Relaxed surfaces of SbInSe (R-3m)

Miller indices refer to the conventional cell with roughly a = 4.1 Å, c = 39.4 Å. A slab's termination, or an adsorbate's site, needn't be the most stable one. Unless it was free, the lattice is the bulk crystal's, which may come from another functional.

A (01-18) slab (10 In, 10 Sb and 10 Se atoms), relaxed in r2SCAN+rVV10 with the first 12 atoms held:
30
Lattice="4.0745 0 0 0 16.1115 0 0 0 27.588" pbc="T T F"
In 2.037 13.308 11.161
Se 0 11.607 11.386
Se 0 7.876 11.6
In 2.037 6.175 11.825
Sb 2.037 15.723 12.899
Sb 0 1.7 12.952
In 0 11.247 14.025
Se 2.037 9.546 14.251
Se 2.037 5.815 14.464
In 0 4.114 14.689
Sb 0 13.662 15.763
Sb 2.037 15.75 15.816
Sb 0 6.54 6.937
Sb 2.037 4.619 7.273
In 0 12.92 7.671
Se 2.037 10.054 8.547
In 0 8.541 8.973
Se 2.037 14.55 8.96
Sb 0 1.907 10.045
Sb 2.037 3.914 10.047
In 2.037 2.485 16.91
Se 0 7.745 16.859
In 2.037 9.376 16.91
Se 0 4.165 17.533
Sb 0 13.044 18.553
Se 2.037 0.566 18.804
In 0 6.371 19.124
Sb 2.037 11.137 19.094
In 0 15.816 20.471
Se 2.037 6.685 20.583

A (01-18) slab (20 In, 20 Sb and 20 Se atoms), relaxed in r2SCAN+rVV10 with the first 28 atoms held:
60
Lattice="4.0745 0 0 0 32.2231 0 0 0 28.7148" pbc="T T F"
Se 0 11.607 11.386
Se 0 27.719 11.386
Se 0 7.876 11.6
Se 0 23.988 11.6
In 2.037 6.175 11.825
In 2.037 22.287 11.825
Sb 2.037 15.723 12.899
Sb 2.037 31.834 12.899
Sb 0 1.7 12.952
Sb 0 17.811 12.952
In 0 11.247 14.025
In 0 27.359 14.025
Se 2.037 9.546 14.251
Se 2.037 25.658 14.251
Se 2.037 5.815 14.464
Se 2.037 21.927 14.464
In 0 4.114 14.689
In 0 20.226 14.689
Sb 0 13.662 15.763
Sb 2.037 15.75 15.816
Sb 0 29.774 15.763
Sb 2.037 31.862 15.816
In 2.037 9.186 16.89
In 2.037 25.298 16.89
Se 0 7.486 17.115
Se 0 23.597 17.115
Se 0 3.754 17.328
Se 0 19.866 17.328
Sb 0 22.672 6.903
Sb 2.037 20.755 7.224
In 0 13.224 7.677
In 0 32.196 7.82
Se 2.037 9.903 8.115
Se 2.037 26.153 8.64
In 0 24.647 8.968
Se 2.037 14.663 9.106
Se 2.037 31.157 9.375
In 0 9.498 9.567
Sb 2.037 4.366 9.665
Sb 2.037 20.079 10.016
Sb 0 18.083 10.105
Sb 0 2.461 10.157
In 2.037 29.363 11.202
In 2.037 13.361 11.302
In 2.037 2.001 17.413
In 2.037 18.221 17.513
Sb 0 12.901 18.558
Sb 0 29.501 18.61
Sb 2.037 27.505 18.699
In 0 5.864 19.148
Sb 2.037 10.995 19.05
Se 2.037 16.427 19.34
Se 2.037 0.699 19.609
In 0 22.938 19.746
Se 2.037 21.432 20.075
Se 2.037 5.459 20.599
In 0 15.389 20.895
In 0 2.138 21.037
Sb 2.037 26.829 21.49
Sb 0 24.913 21.812

A (0 1 -1 11) slab (20 In, 20 Sb and 20 Se atoms), relaxed in r2SCAN+rVV10 with the first 24 atoms held:
60
Lattice="4.0745 0 0 0 36.7934 0 0 0 26.9248" pbc="T T F"
Sb 0 8.684 12.225
In 0 15.335 12.187
Se 2.037 17.05 12.229
Sb 2.037 27.08 12.225
In 2.037 33.731 12.187
Se 0 35.447 12.229
Se 0 2.372 12.599
In 2.037 4.087 12.642
Sb 2.037 10.738 12.603
Se 2.037 20.769 12.599
In 0 22.484 12.642
Sb 0 29.135 12.603
Sb 2.037 6.202 14.734
In 2.037 12.853 14.695
Se 0 14.568 14.738
Sb 0 24.599 14.734
In 0 31.25 14.695
Se 2.037 32.965 14.738
Sb 0 8.257 15.112
Se 0 18.287 15.108
Sb 2.037 26.653 15.112
Se 2.037 36.684 15.108
In 0 1.606 15.15
In 2.037 20.002 15.15
Se 0 2.461 6.382
Sb 0 34.675 7.237
Sb 2.037 16.328 7.324
Sb 0 14.389 7.41
In 0 25.427 7.461
Sb 2.037 32.721 7.462
In 2.037 7.004 7.671
In 2.037 2.594 7.871
Se 2.037 26.799 8.896
Se 0 8.289 9.247
Se 0 19.486 9.554
In 0 36.117 9.637
Se 2.037 4.608 9.675
In 2.037 17.962 9.657
Sb 2.037 11.358 9.828
Sb 0 29.668 9.791
Se 2.037 0.927 9.941
Se 0 23.087 10.03
Sb 0 13.365 10.091
Sb 2.037 31.684 10.144
In 2.037 24.721 10.624
In 0 6.024 10.89
Se 0 29.775 16.79
In 0 16.418 16.909
In 2.037 34.785 16.899
Se 2.037 11.794 17.154
Sb 2.037 5.101 17.408
In 0 10.09 17.353
Sb 0 23.468 17.372
Sb 2.037 21.509 17.53
Sb 0 3.134 17.552
In 2.037 28.361 18.015
Se 2.037 15.905 18.294
Se 0 34.329 18.303
Se 0 8.85 19.543
In 2.037 7.037 20.2

A (1 0 -1 10) slab (20 In, 20 Sb and 20 Se atoms), relaxed in r2SCAN+rVV10 with the first 22 atoms held:
60
Lattice="8.149 0 0 0 17.5894 0 0 0 27.4582" pbc="T T F"
Sb 2.037 4.86 11.783
Sb 6.112 4.86 11.783
Se 2.037 14.879 12.264
Se 6.112 14.879 12.264
In 0 9.432 12.417
In 4.074 9.432 12.417
In 2.037 17.381 13.178
In 6.112 17.381 13.178
Se 0 11.933 13.331
Se 4.074 11.933 13.331
Sb 0 4.363 13.812
Sb 4.074 4.363 13.812
Sb 0 7.22 14.407
Sb 4.074 7.22 14.407
Se 0 17.239 14.887
Se 4.074 17.239 14.887
In 2.037 11.791 15.041
In 6.112 11.791 15.041
In 0 2.151 15.801
In 4.074 2.151 15.801
Se 2.037 14.293 15.955
Se 6.112 14.293 15.955
In 6.118 13.427 7.933
In 2.04 11.504 8.013
Sb 4.667 16.526 8.343
Sb 7.537 16.513 8.335
Se 0.211 6.733 8.441
Se 3.879 6.722 8.445
In 2.031 4.359 8.466
Sb 4.129 1.606 9.344
Sb 8.091 1.595 9.337
Se 4.17 12.462 9.622
Se 8.06 12.457 9.627
In 6.12 6.912 9.688
In 2.046 7.276 10.276
In 0 14.855 10.567
In 4.074 14.856 10.569
Se 6.112 9.352 10.754
Se 2.038 9.837 10.767
Sb 2.031 1.759 11.251
Sb 6.114 1.963 11.321
Sb 2.038 6.678 16.333
Sb 6.112 7.612 16.35
Sb 2.043 9.527 16.868
In 6.11 4.641 16.962
Se 2.037 1.753 17.542
Sb 6.119 10.248 17.452
Se 6.112 1.832 17.6
In 0.035 14.018 17.665
In 4.04 14.021 17.664
In 2.035 4.162 18.384
In 6.113 16.979 18.542
Se 4.134 5.525 18.657
Se 8.086 5.525 18.657
Se 0.287 16.262 18.95
Se 3.787 16.267 18.944
Sb 0.317 9.551 19.09
Sb 3.771 9.556 19.089
Sb 0.599 12.282 19.846
Sb 3.481 12.285 19.846

A (0001) slab (2 In, 2 Sb and 2 Se atoms), relaxed in r2SCAN+rVV10 with the first 2 atoms held:
6
Lattice="4.0745 0 0 -2.0372 3.5286 0 0 0 24.5142" pbc="T T F"
Sb 2.037 1.176 11.394
Sb 0 2.352 13.12
Se 0 0 7.188
In 2.037 1.176 8.432
In 0 2.352 16.082
Se 0 0 17.326

A (10-11) slab (8 In, 8 Sb and 8 Se atoms), relaxed in r2SCAN+rVV10 with the first 9 atoms held:
24
Lattice="4.0745 0 0 -2.0372 13.131 0 0 0 28.1312" pbc="T T F"
Se 0 8.38 11.968
In 0 4.244 12.34
Sb 0 1.281 12.606
Sb 0 12.798 13.932
In 0 9.835 14.199
Se 0 5.699 14.571
Se 2.037 8.697 15.482
In 2.037 4.56 15.854
Sb 2.037 1.597 16.121
Se 0 3.647 7.682
Se 2.037 7.663 8.211
Sb 0 12.83 8.659
In 0 6.044 8.936
In 2.037 2.589 9.095
In 2.037 9.218 10.416
Sb 2.037 12.113 10.504
Se 2.037 4.88 10.714
Sb 0 0.548 17.903
In 2.037 8.332 18.042
Se 2.037 5.683 18.259
Se 0 9.112 19.396
Sb 0 2.552 19.889
In 0 6.072 20.339
Sb 2.037 0.705 20.623

A (10-14) slab (10 In, 10 Sb and 10 Se atoms), relaxed in r2SCAN+rVV10 with the first 14 atoms held:
30
Lattice="4.0745 0 0 0 13.8988 0 0 0 30.5566" pbc="T T F"
Se 2.037 5.981 11.896
Se 0 9.112 12.02
Sb 0 13.883 12.804
In 0 5.204 13.426
In 0 11.084 13.811
Sb 0 2.405 14.433
Se 0 7.176 15.216
Se 2.037 10.306 15.34
Sb 2.037 1.179 16.124
In 2.037 6.399 16.746
In 2.037 12.278 17.131
Sb 2.037 3.599 17.753
Se 2.037 8.37 18.537
Se 0 11.501 18.66
In 0 8.978 6.556
Sb 0 12.191 7.437
Se 2.037 7.941 8.418
Se 0 4.062 8.565
In 2.037 5.359 9.33
Sb 2.037 12.071 9.326
In 2.037 9.487 10.464
Sb 2.037 0.607 10.878
Sb 0 2.977 19.679
In 0 7.996 20.093
Sb 0 5.411 21.231
In 0 12.123 21.227
Se 2.037 13.42 21.992
Se 0 9.541 22.138
Sb 2.037 5.291 23.12
In 2.037 8.504 24
